Relaxed surfaces of ZnTa2O6 (Pbcn)

Miller indices refer to the conventional cell with roughly a = 13.7 Å, b = 5.7 Å, c = 4.8 Å. A slab's termination, or an adsorbate's site, needn't be the most stable one. Unless it was free, the lattice is the bulk crystal's, which may come from another functional.

A (010) slab (96 O, 32 Ta and 16 Zn atoms), relaxed in r2SCAN:
144
Lattice="10.0686 0 0 0 14.1804 0 0 0 25.1727" pbc="T T F"
O 5.781 4.946 5.211
O 6.823 9.23 5.218
O 0.331 5.538 6.039
O 2.179 8.672 6.039
O 4.794 1.156 6.249
O 8.141 3.42 6.223
O 9.662 10.628 6.25
O 4.472 10.777 6.223
O 7.784 13.046 6.236
O 9.856 1.085 6.27
O 2.919 3.576 6.266
O 2.761 13.117 6.279
Ta 6.658 4.544 6.639
Ta 5.943 9.64 6.641
Zn 6.29 0.01 6.727
Zn 1.273 0.011 6.783
Ta 1.572 4.686 7.028
Ta 0.937 9.527 7.026
Zn 9.21 6.564 7.28
Zn 3.364 7.65 7.277
Ta 8.679 11.942 7.34
Ta 8.973 2.159 7.408
Ta 3.902 2.264 7.354
O 7.363 6.117 7.409
O 5.216 8.075 7.409
Ta 3.639 12.034 7.413
O 5.467 3.482 7.765
O 7.127 10.711 7.764
O 7.28 1.328 7.869
O 2.26 1.372 7.899
O 0.441 3.404 7.897
O 2.369 6.101 7.886
O 0.157 8.102 7.885
O 2.093 10.798 7.881
O 0.26 12.832 7.876
O 5.327 12.864 7.884
Zn 6.287 7.101 8.899
O 4.725 1.383 9.031
O 7.872 12.799 9.027
O 9.8 1.319 9.099
O 7.986 3.487 9.118
O 2.916 3.554 9.112
O 9.796 5.796 9.094
O 7.809 8.249 9.147
O 2.803 8.397 9.11
O 9.695 10.629 9.067
O 4.604 10.718 9.139
O 2.799 12.89 9.096
O 4.781 5.946 9.187
Ta 1.368 2.254 9.544
Ta 6.371 2.27 9.475
Zn 1.26 7.1 9.516
Ta 6.224 11.909 9.496
Ta 1.165 11.957 9.513
Ta 8.915 4.754 10.329
Ta 3.889 4.88 10.311
Ta 8.699 9.333 10.257
Zn 3.804 0.012 10.373
Zn 8.795 0.002 10.362
Ta 3.696 9.411 10.357
O 7.144 1.129 10.644
O 5.489 3.593 10.626
O 7.115 10.573 10.623
O 2.169 1.126 10.71
O 0.488 3.577 10.699
O 7.3 5.664 10.744
O 5.32 8.512 10.714
O 2.04 10.643 10.678
O 0.368 13.071 10.688
O 5.445 13.057 10.661
O 2.223 5.753 10.758
O 0.289 8.45 10.757
O 4.762 5.678 11.948
O 9.793 5.739 11.906
O 7.86 8.437 11.905
O 2.783 8.525 11.919
O 4.638 1.132 12.001
O 9.714 1.118 11.974
O 8.043 3.546 11.984
O 2.968 3.616 12.039
O 4.593 10.596 12.036
O 9.594 10.612 11.963
O 2.939 13.061 12.018
O 7.914 13.064 11.952
Zn 1.288 0.007 12.3
Ta 6.387 4.778 12.305
Ta 1.167 9.436 12.333
Zn 6.279 14.177 12.289
Ta 1.384 4.856 12.405
Ta 6.194 9.309 12.352
Ta 8.918 2.232 13.15
Zn 8.822 7.089 13.146
Ta 8.715 11.935 13.118
Ta 3.859 2.28 13.167
Ta 3.712 11.92 13.187
O 5.479 3.472 13.523
O 2.273 5.941 13.516
O 5.303 8.243 13.475
O 2.096 10.703 13.544
O 7.283 1.3 13.567
O 2.211 1.391 13.635
O 0.388 3.56 13.594
O 7.279 5.792 13.552
O 0.287 8.393 13.568
O 7.166 10.636 13.55
O 5.358 12.806 13.632
O 0.282 12.87 13.563
Zn 3.795 7.089 13.761
O 4.756 1.325 14.778
O 9.822 1.357 14.787
O 7.99 3.392 14.782
O 9.925 6.087 14.778
O 7.714 8.089 14.776
O 9.642 10.785 14.765
O 7.823 12.818 14.763
O 2.802 12.861 14.794
O 2.955 3.478 14.898
O 4.615 10.707 14.898
Ta 6.444 2.156 15.25
Ta 1.403 2.247 15.323
O 4.866 6.114 15.252
O 2.72 8.073 15.253
Ta 6.18 11.924 15.308
Ta 1.109 12.031 15.254
Zn 6.717 6.54 15.384
Zn 0.873 7.624 15.382
Ta 9.144 4.663 15.638
Ta 8.512 9.502 15.634
Zn 3.794 -0.001 15.935
Zn 8.809 14.178 15.879
Ta 4.14 4.549 16.021
Ta 3.424 9.645 16.024
O 2.299 1.143 16.426
O 7.322 1.073 16.384
O 5.611 3.413 16.439
O 0.421 3.561 16.413
O 7.165 10.613 16.396
O 1.941 10.769 16.439
O 5.289 13.032 16.413
O 0.226 13.105 16.392
O 7.902 5.518 16.624
O 9.753 8.651 16.623
O 3.259 4.961 17.443
O 4.302 9.242 17.451

A (010) slab with OH added as an adsorbate (1 H, 97 O, 32 Ta and 16 Zn atoms, net moment 1 μB), relaxed in r2SCAN with the first 48 atoms held:
146
Lattice="10.0686 0 0 0 14.1804 0 0 0 25.1727" pbc="T T F"
O 5.781 4.946 5.211
O 6.823 9.23 5.218
O 0.331 5.538 6.039
O 2.179 8.672 6.039
O 4.794 1.156 6.249
O 8.141 3.42 6.223
O 9.662 10.628 6.25
O 4.472 10.777 6.223
O 7.784 13.046 6.236
O 9.856 1.085 6.27
O 2.919 3.576 6.266
O 2.761 13.117 6.279
Ta 6.658 4.544 6.639
Ta 5.943 9.64 6.641
Zn 6.29 0.01 6.727
Zn 1.273 0.011 6.783
Ta 1.572 4.686 7.028
Ta 0.937 9.527 7.026
Zn 9.21 6.564 7.28
Zn 3.364 7.65 7.277
Ta 8.679 11.942 7.34
Ta 8.973 2.159 7.408
Ta 3.902 2.264 7.354
O 7.363 6.117 7.409
O 5.216 8.075 7.409
Ta 3.639 12.034 7.413
O 5.467 3.482 7.765
O 7.127 10.711 7.764
O 7.28 1.328 7.869
O 2.26 1.372 7.899
O 0.441 3.404 7.897
O 2.369 6.101 7.886
O 0.157 8.102 7.885
O 2.093 10.798 7.881
O 0.26 12.832 7.876
O 5.327 12.864 7.884
O 4.725 1.383 9.031
O 7.872 12.799 9.027
O 9.8 1.319 9.099
O 7.986 3.487 9.118
O 2.916 3.554 9.112
O 9.796 5.796 9.094
O 7.809 8.249 9.147
O 2.803 8.397 9.11
O 9.695 10.629 9.067
O 4.604 10.718 9.139
O 2.799 12.89 9.096
O 4.781 5.946 9.187
Zn 6.288 7.099 8.901
Ta 1.366 2.254 9.542
Ta 6.369 2.273 9.476
Zn 1.255 7.107 9.523
Ta 6.227 11.911 9.497
Ta 1.167 11.951 9.518
Ta 8.909 4.757 10.326
Ta 3.874 4.884 10.301
Ta 8.707 9.327 10.259
Zn 3.807 0.011 10.37
Zn 8.793 0.006 10.365
Ta 3.69 9.422 10.354
O 7.141 1.136 10.649
O 5.478 3.604 10.612
O 7.122 10.571 10.618
O 2.166 1.126 10.71
O 0.487 3.579 10.695
O 7.289 5.674 10.722
O 2.212 5.755 10.748
O 5.313 8.518 10.718
O 2.045 10.639 10.684
O 0.37 13.072 10.687
O 5.452 13.058 10.666
O 0.296 8.452 10.777
O 4.737 5.699 11.946
O 9.781 5.743 11.894
O 7.868 8.441 11.906
O 2.785 8.507 11.939
O 4.629 1.137 11.99
O 9.707 1.123 11.98
O 2.962 3.623 12.04
O 8.045 3.565 11.984
O 4.593 10.596 12.04
O 9.609 10.613 11.973
O 2.95 13.074 12.02
O 7.922 13.072 11.95
Zn 1.29 0.017 12.289
Zn 6.283 0.005 12.31
Ta 6.376 4.795 12.281
Ta 6.205 9.318 12.347
Ta 1.361 4.845 12.398
Ta 1.154 9.429 12.384
Ta 8.729 11.948 13.118
Ta 8.902 2.235 13.154
Ta 3.872 2.291 13.158
Zn 8.819 7.087 13.166
Ta 3.727 11.936 13.189
O 5.499 3.454 13.46
O 7.216 5.82 13.542
O 2.26 5.945 13.487
Zn 3.723 7.191 13.466
O 5.339 8.219 13.465
O 2.11 10.72 13.54
O 7.171 10.657 13.527
O 7.272 1.323 13.576
O 2.214 1.416 13.638
O 0.397 3.551 13.593
O 0.262 8.417 13.622
O 5.378 12.804 13.639
O 0.297 12.89 13.556
O 9.857 6.056 14.699
O 4.746 1.337 14.761
O 9.812 1.377 14.8
O 7.984 3.43 14.771
O 7.722 8.073 14.79
O 9.67 10.807 14.761
O 7.843 12.832 14.76
O 2.82 12.872 14.798
O 4.649 10.701 14.899
O 2.975 3.51 14.976
O 2.743 8.172 15.026
Ta 6.383 2.258 15.244
Ta 1.419 2.232 15.318
Ta 6.235 11.885 15.307
Ta 1.106 12.07 15.259
O 4.847 6.094 15.355
Zn 6.709 6.523 15.384
Zn 1.037 7.355 15.502
Ta 9.155 4.653 15.645
Ta 8.63 9.434 15.615
Zn 8.753 0.053 15.885
Zn 3.842 14.168 15.925
Ta 3.407 9.652 15.962
Ta 3.901 4.744 16.161
O 5.45 3.54 16.284
O 2.317 1.128 16.418
O 7.279 1.178 16.385
O 0.457 3.568 16.421
O 2.313 6.001 16.355
O 7.268 10.572 16.355
O 1.939 10.787 16.424
O 5.338 13 16.408
O 0.197 13.143 16.38
O 7.918 5.519 16.633
O 9.858 8.553 16.594
O 4.215 9.101 17.39
O 3.63 4.59 18.034
H 3.332 5.297 18.615

A (010) slab with O added as an adsorbate (97 O, 32 Ta and 16 Zn atoms), relaxed in r2SCAN with the first 48 atoms held:
145
Lattice="10.0686 0 0 0 14.1804 0 0 0 25.1727" pbc="T T F"
O 5.781 4.946 5.211
O 6.823 9.23 5.218
O 0.331 5.538 6.039
O 2.179 8.672 6.039
O 4.794 1.156 6.249
O 8.141 3.42 6.223
O 9.662 10.628 6.25
O 4.472 10.777 6.223
O 7.784 13.046 6.236
O 9.856 1.085 6.27
O 2.919 3.576 6.266
O 2.761 13.117 6.279
Ta 6.658 4.544 6.639
Ta 5.943 9.64 6.641
Zn 6.29 0.01 6.727
Zn 1.273 0.011 6.783
Ta 1.572 4.686 7.028
Ta 0.937 9.527 7.026
Zn 9.21 6.564 7.28
Zn 3.364 7.65 7.277
Ta 8.679 11.942 7.34
Ta 8.973 2.159 7.408
Ta 3.902 2.264 7.354
O 7.363 6.117 7.409
O 5.216 8.075 7.409
Ta 3.639 12.034 7.413
O 5.467 3.482 7.765
O 7.127 10.711 7.764
O 7.28 1.328 7.869
O 2.26 1.372 7.899
O 0.441 3.404 7.897
O 2.369 6.101 7.886
O 0.157 8.102 7.885
O 2.093 10.798 7.881
O 0.26 12.832 7.876
O 5.327 12.864 7.884
O 4.725 1.383 9.031
O 7.872 12.799 9.027
O 9.8 1.319 9.099
O 7.986 3.487 9.118
O 2.916 3.554 9.112
O 9.796 5.796 9.094
O 7.809 8.249 9.147
O 2.803 8.397 9.11
O 9.695 10.629 9.067
O 4.604 10.718 9.139
O 2.799 12.89 9.096
O 4.781 5.946 9.187
Zn 6.288 7.095 8.946
Ta 1.366 2.264 9.54
Ta 6.366 2.281 9.487
Zn 1.254 7.105 9.531
Ta 6.231 11.921 9.495
Ta 1.167 11.954 9.524
Ta 8.888 4.765 10.332
Ta 3.888 4.878 10.299
Ta 8.709 9.321 10.265
Zn 3.826 0.03 10.385
Zn 8.801 0.032 10.376
Ta 3.685 9.439 10.35
O 5.475 3.599 10.611
O 7.135 10.572 10.605
O 2.182 1.144 10.705
O 7.146 1.147 10.658
O 0.489 3.59 10.696
O 7.282 5.687 10.72
O 2.214 5.755 10.73
O 5.297 8.516 10.71
O 2.023 10.623 10.708
O 0.379 13.091 10.68
O 5.469 13.07 10.664
O 0.299 8.452 10.823
O 4.76 5.739 11.873
O 9.764 5.758 11.892
O 7.866 8.443 11.91
O 4.647 1.149 12.012
O 9.725 1.164 11.979
O 8.051 3.593 12.001
O 2.763 8.505 11.964
O 4.595 10.613 12
O 9.644 10.654 11.958
O 2.976 13.081 12
O 7.949 13.101 11.951
O 2.98 3.66 12.068
Zn 6.305 0.036 12.337
Zn 1.322 0.056 12.277
Ta 6.39 4.835 12.337
Ta 6.214 9.353 12.323
Ta 1.344 4.857 12.371
Ta 1.116 9.451 12.432
Ta 8.79 12.005 13.124
Ta 3.897 2.324 13.184
Ta 8.93 2.258 13.181
Zn 8.794 7.036 13.236
Ta 3.773 11.964 13.177
Zn 3.711 7.207 13.252
O 2.105 6.095 13.422
O 5.559 3.434 13.46
O 5.326 8.302 13.458
O 2.135 10.718 13.525
O 7.234 10.66 13.491
O 0.358 12.952 13.542
O 7.313 1.341 13.606
O 2.249 1.391 13.616
O 0.383 3.626 13.626
O 7.267 5.824 13.562
O 5.435 12.79 13.617
O 0.016 8.591 13.7
O 4.513 5.865 14.425
O 7.892 12.857 14.742
O 4.811 1.32 14.759
O 9.877 1.41 14.793
O 8.017 3.457 14.821
O 9.965 6.096 14.808
O 9.744 10.911 14.766
O 2.885 12.883 14.775
O 3.037 3.45 14.947
O 4.697 10.692 14.855
O 7.698 7.92 15.04
O 2.699 8.228 15.007
Ta 1.564 2.188 15.336
Ta 6.403 2.299 15.275
Ta 6.35 11.8 15.278
Ta 1.146 12.138 15.267
Ta 8.848 9.313 15.473
Ta 9.326 4.575 15.654
Zn 1.27 7.148 15.742
Zn 8.785 0.111 15.876
Ta 4.045 5.021 15.931
Ta 3.43 9.681 15.906
Zn 3.986 14.11 15.924
Zn 6.911 6.579 16.103
O 7.46 10.497 16.211
O 5.414 3.555 16.295
O 2.447 1.059 16.425
O 7.301 1.203 16.406
O 0.585 3.493 16.445
O 2.016 10.852 16.419
O 5.448 12.903 16.4
O 0.245 13.221 16.382
O 2.462 5.802 16.516
O 10.037 8.528 16.562
O 8.254 5.393 16.854
O 5.306 6.126 16.897
O 4.263 9.07 17.319

A (010) slab with O added as an adsorbate (97 O, 32 Ta and 16 Zn atoms, net moment 2 μB), relaxed in r2SCAN with the first 48 atoms held:
145
Lattice="10.0686 0 0 0 14.1804 0 0 0 25.1727" pbc="T T F"
O 5.781 4.946 5.211
O 6.823 9.23 5.218
O 0.331 5.538 6.039
O 2.179 8.672 6.039
O 4.794 1.156 6.249
O 8.141 3.42 6.223
O 9.662 10.628 6.25
O 4.472 10.777 6.223
O 7.784 13.046 6.236
O 9.856 1.085 6.27
O 2.919 3.576 6.266
O 2.761 13.117 6.279
Ta 6.658 4.544 6.639
Ta 5.943 9.64 6.641
Zn 6.29 0.01 6.727
Zn 1.273 0.011 6.783
Ta 1.572 4.686 7.028
Ta 0.937 9.527 7.026
Zn 9.21 6.564 7.28
Zn 3.364 7.65 7.277
Ta 8.679 11.942 7.34
Ta 8.973 2.159 7.408
Ta 3.902 2.264 7.354
O 7.363 6.117 7.409
O 5.216 8.075 7.409
Ta 3.639 12.034 7.413
O 5.467 3.482 7.765
O 7.127 10.711 7.764
O 7.28 1.328 7.869
O 2.26 1.372 7.899
O 0.441 3.404 7.897
O 2.369 6.101 7.886
O 0.157 8.102 7.885
O 2.093 10.798 7.881
O 0.26 12.832 7.876
O 5.327 12.864 7.884
O 4.725 1.383 9.031
O 7.872 12.799 9.027
O 9.8 1.319 9.099
O 7.986 3.487 9.118
O 2.916 3.554 9.112
O 9.796 5.796 9.094
O 7.809 8.249 9.147
O 2.803 8.397 9.11
O 9.695 10.629 9.067
O 4.604 10.718 9.139
O 2.799 12.89 9.096
O 4.781 5.946 9.187
Zn 6.282 7.103 8.913
Ta 1.365 2.261 9.539
Ta 6.366 2.28 9.485
Zn 1.258 7.104 9.527
Ta 6.232 11.917 9.493
Ta 1.167 11.953 9.521
Ta 8.895 4.762 10.33
Ta 3.891 4.873 10.295
Ta 8.71 9.32 10.263
Ta 3.686 9.436 10.35
Zn 3.823 0.019 10.373
Zn 8.798 0.025 10.368
O 5.48 3.601 10.618
O 7.135 10.569 10.606
O 2.181 1.141 10.704
O 7.146 1.146 10.656
O 0.482 3.587 10.694
O 2.219 5.749 10.732
O 5.3 8.515 10.714
O 2.029 10.628 10.705
O 0.378 13.088 10.68
O 5.468 13.063 10.664
O 7.291 5.685 10.753
O 0.299 8.449 10.817
O 4.768 5.735 11.881
O 9.763 5.755 11.901
O 7.871 8.439 11.911
O 7.948 13.095 11.947
O 4.647 1.135 11.995
O 9.723 1.154 11.981
O 8.045 3.586 12.006
O 2.766 8.504 11.957
O 4.598 10.611 12.008
O 9.641 10.649 11.958
O 2.972 13.074 12.004
O 2.983 3.649 12.063
Zn 1.317 0.046 12.268
Zn 6.303 0.021 12.331
Ta 6.394 4.834 12.347
Ta 6.216 9.345 12.326
Ta 1.351 4.859 12.376
Ta 1.124 9.447 12.418
Ta 8.781 11.994 13.118
Ta 8.919 2.25 13.173
Ta 3.897 2.304 13.161
Zn 8.805 7.041 13.233
Zn 3.746 7.172 13.21
Ta 3.766 11.954 13.179
O 2.133 6.076 13.418
O 5.55 3.425 13.451
O 5.324 8.298 13.461
O 2.146 10.703 13.541
O 7.224 10.667 13.491
O 0.351 12.944 13.542
O 7.303 1.328 13.607
O 2.246 1.391 13.615
O 0.383 3.607 13.624
O 7.258 5.788 13.638
O 5.425 12.787 13.625
O 0.063 8.587 13.7
O 4.589 5.856 14.451
O 7.886 12.853 14.744
O 4.793 1.336 14.764
O 9.867 1.396 14.802
O 8.019 3.427 14.808
O 9.967 6.093 14.808
O 9.734 10.905 14.765
O 2.875 12.881 14.781
O 3.022 3.466 14.935
O 7.712 7.959 14.925
O 4.689 10.69 14.873
O 2.71 8.195 15.068
Ta 1.532 2.178 15.326
Ta 6.401 2.293 15.269
Ta 6.34 11.806 15.282
Ta 1.132 12.144 15.264
Ta 8.83 9.323 15.479
Ta 9.317 4.569 15.635
Zn 1.229 7.164 15.748
Zn 6.887 6.48 15.796
Zn 8.766 0.101 15.884
Ta 4.019 4.951 15.859
Ta 3.411 9.698 15.926
Zn 3.971 14.114 15.918
O 7.442 10.494 16.222
O 5.442 3.592 16.289
O 2.429 1.068 16.42
O 7.282 1.197 16.41
O 0.598 3.514 16.439
O 1.991 10.853 16.423
O 5.438 12.911 16.401
O 0.233 13.219 16.386
O 2.537 5.898 16.492
O 10.015 8.514 16.561
O 8.194 5.369 16.787
O 5.403 6.017 16.956
O 4.216 9.128 17.369

A (010) slab with O added as an adsorbate (97 O, 32 Ta and 16 Zn atoms, net moment 2 μB), relaxed in r2SCAN with the first 48 atoms held:
145
Lattice="10.0686 0 0 0 14.1804 0 0 0 25.1727" pbc="T T F"
O 5.781 4.946 5.211
O 6.823 9.23 5.218
O 0.331 5.538 6.039
O 2.179 8.672 6.039
O 4.794 1.156 6.249
O 8.141 3.42 6.223
O 9.662 10.628 6.25
O 4.472 10.777 6.223
O 7.784 13.046 6.236
O 9.856 1.085 6.27
O 2.919 3.576 6.266
O 2.761 13.117 6.279
Ta 6.658 4.544 6.639
Ta 5.943 9.64 6.641
Zn 6.29 0.01 6.727
Zn 1.273 0.011 6.783
Ta 1.572 4.686 7.028
Ta 0.937 9.527 7.026
Zn 9.21 6.564 7.28
Zn 3.364 7.65 7.277
Ta 8.679 11.942 7.34
Ta 8.973 2.159 7.408
Ta 3.902 2.264 7.354
O 7.363 6.117 7.409
O 5.216 8.075 7.409
Ta 3.639 12.034 7.413
O 5.467 3.482 7.765
O 7.127 10.711 7.764
O 7.28 1.328 7.869
O 2.26 1.372 7.899
O 0.441 3.404 7.897
O 2.369 6.101 7.886
O 0.157 8.102 7.885
O 2.093 10.798 7.881
O 0.26 12.832 7.876
O 5.327 12.864 7.884
O 4.725 1.383 9.031
O 7.872 12.799 9.027
O 9.8 1.319 9.099
O 7.986 3.487 9.118
O 2.916 3.554 9.112
O 9.796 5.796 9.094
O 7.809 8.249 9.147
O 2.803 8.397 9.11
O 9.695 10.629 9.067
O 4.604 10.718 9.139
O 2.799 12.89 9.096
O 4.781 5.946 9.187
Zn 6.281 7.106 8.914
Ta 1.366 2.262 9.538
Ta 6.365 2.278 9.486
Zn 1.258 7.105 9.527
Ta 6.233 11.916 9.494
Ta 1.168 11.951 9.521
Ta 8.893 4.761 10.329
Ta 3.891 4.877 10.299
Ta 8.712 9.319 10.262
Ta 3.688 9.436 10.349
Zn 3.823 0.019 10.374
Zn 8.799 0.025 10.368
O 5.482 3.6 10.619
O 7.133 10.567 10.605
O 2.18 1.141 10.703
O 7.146 1.145 10.656
O 0.484 3.59 10.697
O 2.215 5.75 10.734
O 5.3 8.514 10.709
O 2.03 10.625 10.704
O 0.379 13.087 10.678
O 5.468 13.063 10.663
O 7.292 5.687 10.754
O 0.3 8.448 10.815
O 4.768 5.728 11.881
O 9.761 5.755 11.902
O 7.869 8.437 11.906
O 7.949 13.094 11.943
O 4.647 1.138 11.991
O 9.722 1.154 11.974
O 8.044 3.586 12.004
O 2.768 8.5 11.962
O 4.597 10.608 12.004
O 9.64 10.648 11.955
O 2.974 13.076 11.999
O 2.977 3.649 12.065
Zn 1.315 0.042 12.267
Zn 6.301 0.017 12.331
Ta 6.389 4.83 12.342
Ta 6.216 9.345 12.323
Ta 1.346 4.854 12.374
Ta 1.124 9.449 12.423
Ta 8.781 11.995 13.117
Ta 8.913 2.241 13.171
Ta 3.895 2.3 13.163
Zn 8.802 7.048 13.223
Ta 3.767 11.957 13.177
Zn 3.709 7.215 13.272
O 2.132 6.075 13.421
O 5.545 3.429 13.451
O 5.326 8.288 13.455
O 2.139 10.714 13.532
O 7.221 10.666 13.484
O 0.349 12.944 13.539
O 7.298 1.324 13.601
O 2.244 1.384 13.609
O 0.375 3.609 13.625
O 7.248 5.783 13.646
O 5.425 12.788 13.621
O 0.06 8.588 13.694
O 4.55 5.876 14.455
O 7.885 12.848 14.74
O 4.793 1.331 14.758
O 9.865 1.387 14.791
O 8.018 3.419 14.807
O 9.997 6.085 14.789
O 9.735 10.902 14.762
O 2.876 12.881 14.776
O 3.017 3.453 14.932
O 7.725 7.961 14.897
O 4.69 10.688 14.861
O 2.701 8.223 15.023
Ta 1.533 2.164 15.326
Ta 6.397 2.292 15.272
Ta 6.341 11.797 15.278
Ta 1.132 12.141 15.265
Ta 8.838 9.318 15.476
Ta 9.334 4.559 15.615
Zn 6.879 6.453 15.715
Zn 1.26 7.158 15.75
Zn 8.763 0.096 15.883
Ta 4.001 4.946 15.869
Ta 3.408 9.698 15.915
Zn 3.977 14.106 15.918
O 7.443 10.486 16.214
O 5.435 3.58 16.294
O 2.431 1.055 16.418
O 7.279 1.192 16.407
O 0.589 3.488 16.438
O 1.986 10.856 16.423
O 5.441 12.903 16.399
O 0.23 13.218 16.382
O 2.523 5.848 16.518
O 10.022 8.499 16.554
O 8.213 5.387 16.749
O 5.43 5.997 16.922
O 4.216 9.103 17.344

A (010) slab (96 O, 32 Ta and 16 Zn atoms), relaxed in r2SCAN with the first 48 atoms held:
144
Lattice="10.0686 0 0 0 14.1804 0 0 0 25.1727" pbc="T T F"
O 5.781 4.946 5.211
O 6.823 9.23 5.218
O 0.331 5.538 6.039
O 2.179 8.672 6.039
O 4.794 1.156 6.249
O 8.141 3.42 6.223
O 9.662 10.628 6.25
O 4.472 10.777 6.223
O 7.784 13.046 6.236
O 9.856 1.085 6.27
O 2.919 3.576 6.266
O 2.761 13.117 6.279
Ta 6.658 4.544 6.639
Ta 5.943 9.64 6.641
Zn 6.29 0.01 6.727
Zn 1.273 0.011 6.783
Ta 1.572 4.686 7.028
Ta 0.937 9.527 7.026
Zn 9.21 6.564 7.28
Zn 3.364 7.65 7.277
Ta 8.679 11.942 7.34
Ta 8.973 2.159 7.408
Ta 3.902 2.264 7.354
O 7.363 6.117 7.409
O 5.216 8.075 7.409
Ta 3.639 12.034 7.413
O 5.467 3.482 7.765
O 7.127 10.711 7.764
O 7.28 1.328 7.869
O 2.26 1.372 7.899
O 0.441 3.404 7.897
O 2.369 6.101 7.886
O 0.157 8.102 7.885
O 2.093 10.798 7.881
O 0.26 12.832 7.876
O 5.327 12.864 7.884
O 4.725 1.383 9.031
O 7.872 12.799 9.027
O 9.8 1.319 9.099
O 7.986 3.487 9.118
O 2.916 3.554 9.112
O 9.796 5.796 9.094
O 7.809 8.249 9.147
O 2.803 8.397 9.11
O 9.695 10.629 9.067
O 4.604 10.718 9.139
O 2.799 12.89 9.096
O 4.781 5.946 9.187
Zn 6.283 7.11 8.903
Ta 1.364 2.255 9.547
Ta 6.368 2.27 9.474
Ta 1.17 11.942 9.517
Ta 6.228 11.906 9.488
Zn 1.266 7.097 9.551
Ta 8.931 4.742 10.334
Ta 3.88 4.882 10.303
Ta 8.725 9.316 10.251
Zn 8.775 14.178 10.349
Ta 3.69 9.422 10.361
Zn 3.814 14.17 10.361
O 7.13 1.132 10.644
O 5.471 3.61 10.611
O 7.136 10.566 10.593
O 2.167 1.113 10.693
O 0.51 3.586 10.729
O 7.32 5.673 10.73
O 5.307 8.508 10.682
O 2.026 10.623 10.695
O 5.461 13.043 10.664
O 0.362 13.068 10.673
O 0.304 8.435 10.798
O 2.226 5.762 10.862
O 9.661 1.107 11.949
O 8.019 3.54 11.947
O 4.765 5.71 11.916
O 9.849 5.735 11.919
O 7.883 8.437 11.88
O 7.924 13.078 11.943
O 4.632 1.097 11.958
O 2.916 3.569 12.002
O 2.763 8.484 11.96
O 4.581 10.594 12.002
O 9.62 10.634 11.952
O 2.956 13.044 11.994
Zn 1.261 14.157 12.234
Ta 6.383 4.789 12.27
Ta 6.233 9.353 12.291
Zn 6.261 14.143 12.337
Ta 1.135 9.449 12.412
Ta 1.399 4.822 12.491
Ta 3.791 2.202 13.12
Ta 8.811 2.177 13.13
Zn 8.856 7.079 13.141
Ta 8.743 11.966 13.115
Ta 3.733 11.93 13.185
Zn 3.737 7.295 13.443
O 5.372 8.294 13.423
O 5.391 3.483 13.451
O 7.333 5.751 13.507
O 2.115 10.708 13.534
O 7.181 10.673 13.473
O 0.307 12.914 13.543
O 2.153 1.271 13.564
O 7.169 1.333 13.576
O 0.326 3.521 13.559
O 5.385 12.767 13.638
O 2.597 5.647 13.707
O 0.118 8.557 13.674
O 0.076 5.992 14.637
O 4.707 1.328 14.735
O 7.93 3.417 14.724
O 7.832 12.821 14.744
O 9.73 1.313 14.75
O 2.847 3.305 14.773
O 7.792 7.991 14.751
O 9.701 10.87 14.761
O 2.829 12.861 14.786
O 4.643 10.663 14.873
O 4.927 6.245 15.028
O 2.672 8.17 14.99
Ta 6.254 2.384 15.238
Ta 1.381 2.074 15.279
Ta 6.292 11.757 15.291
Ta 1.074 12.144 15.281
Zn 6.764 6.479 15.361
Ta 9.246 4.596 15.487
Ta 3.739 4.907 15.486
Ta 8.837 9.297 15.5
Zn 1.262 7.101 15.819
Zn 8.607 0.088 15.892
Ta 3.337 9.667 15.916
Zn 3.927 14.085 15.912
O 5.177 3.699 16.168
O 7.405 10.439 16.216
O 0.427 3.452 16.338
O 2.325 1.011 16.376
O 7.149 1.283 16.369
O 1.9 10.836 16.418
O 5.409 12.893 16.398
O 0.123 13.215 16.372
O 8.062 5.505 16.502
O 2.531 5.67 16.568
O 9.999 8.418 16.562
O 4.123 9.109 17.347
